Relaxed structures: Cmcm TiSi2(021) on Fd-3m Si(110)

3 cells of TiSi2(021) on 4 of Si(110), with [3-12] along [1-1-1]; the film is strained by +2.8% and +0.6% in the plane and −0.8% along its normal. The learned potential PET-MAD placed the film on the substrate, for up to three pairs of terminations. DFT then relaxed up to 6 Å on each side of the interface, with the rest of the substrate held and the rest of the film rigid, and the same atoms of each slab alone.

The strained slab of Cmcm TiSi2(021) alone (48 Si and 24 Ti atoms), relaxed in r2SCAN+rVV10:
72
Lattice="7.6806 5.431 0 -7.6806 5.431 0 0 0 25.6" pbc="T T F"
Si 2.7 3.424 6.978
Si -4.981 5.234 6.978
Si 2.7 7.044 6.978
Si -0.779 3.423 7.284
Si 6.901 5.234 7.284
Si -0.779 7.044 7.284
Ti -3.335 3.423 8.015
Ti 4.346 5.234 8.015
Ti -3.335 7.044 8.015
Ti 1.139 1.613 8.271
Ti 1.139 5.234 8.271
Ti 1.139 8.854 8.271
Si -1.492 1.613 8.779
Si -1.492 5.234 8.779
Si -1.492 8.854 8.779
Si 2.937 3.423 9.275
Si -4.744 5.234 9.275
Si 2.937 7.044 9.275
Si 0.693 3.424 10.058
Si -6.988 5.234 10.058
Si 0.693 7.044 10.058
Si -2.365 3.424 10.444
Si 5.316 5.234 10.444
Si -2.365 7.045 10.444
Ti 2.718 5.233 11.104
Ti -4.963 7.043 11.104
Ti 2.718 8.854 11.104
Ti -0.592 1.614 11.394
Ti -0.592 5.235 11.394
Ti -0.592 8.855 11.394
Si 4.496 3.424 11.983
Si -3.184 5.235 11.983
Si 4.496 7.045 11.983
Si 1.361 3.421 12.393
Si -6.319 5.231 12.393
Si 1.361 7.041 12.393
Si -0.888 3.426 13.217
Si 6.792 5.237 13.217
Si -0.888 7.047 13.217
Si -4.027 3.426 13.586
Si 3.654 5.237 13.586
Si -4.027 7.047 13.586
Ti 1.087 1.611 14.198
Ti 1.087 5.232 14.198
Ti 1.087 8.853 14.198
Ti -2.238 1.613 14.463
Ti -2.238 5.233 14.463
Ti -2.238 8.854 14.463
Si 2.865 3.426 15.119
Si -4.816 5.237 15.119
Si 2.865 7.047 15.119
Si -0.215 3.424 15.533
Si -0.215 7.045 15.533
Si -0.215 10.665 15.533
Si -2.472 3.423 16.304
Si 5.209 5.234 16.304
Si -2.472 7.044 16.304
Si 1.996 1.614 16.744
Si 1.996 5.234 16.744
Si 1.996 8.855 16.744
Ti -0.62 1.613 17.338
Ti -0.62 5.233 17.338
Ti -0.62 8.854 17.338
Ti 3.822 3.423 17.564
Ti -3.858 5.234 17.564
Ti 3.822 7.044 17.564
Si 1.27 3.425 18.212
Si -6.411 5.235 18.212
Si 1.27 7.045 18.212
Si -2.271 3.425 18.605
Si 5.409 5.235 18.605
Si -2.271 7.045 18.605
